Relaxed structures from a DFT study of gaseous As(SH)2; name: bis(sulfanyl)arsenic

They can include metastable forms and fragments. An ion may have rearranged or come apart. Learned potentials proposed many of the starting structures.

The neutral form of As(SH)2 (1 As, 2 H and 2 S atoms, doublet), relaxed in ωB97X-D3(BJ):
5
pbc="F F F"
As 0.793 -0.187 0.339
S -0.029 -0.171 -1.713
H 1.178 -0.126 -2.293
S -1.125 0.465 1.221
H -0.817 0.018 2.446

The cation of As(SH)2 (1 As, 2 H and 2 S atoms, charge +1, singlet), relaxed in ωB97X-D3(BJ):
5
pbc="F F F"
As 0.64 -0.119 0.341
S 0.137 -0.073 -1.718
H 1.4 -0.333 -2.103
S -1.297 0.286 1.101
H -0.879 0.238 2.379

The anion of As(SH)2 (1 As, 2 H and 2 S atoms, charge -1, singlet), relaxed in ωB97X-D3(BJ):
5
pbc="F F F"
As 0.311 0.982 0.712
S 1.344 0.161 -1.129
H 0.658 0.763 -2.114
S -1.434 -0.449 0.919
H -0.879 -1.457 1.612
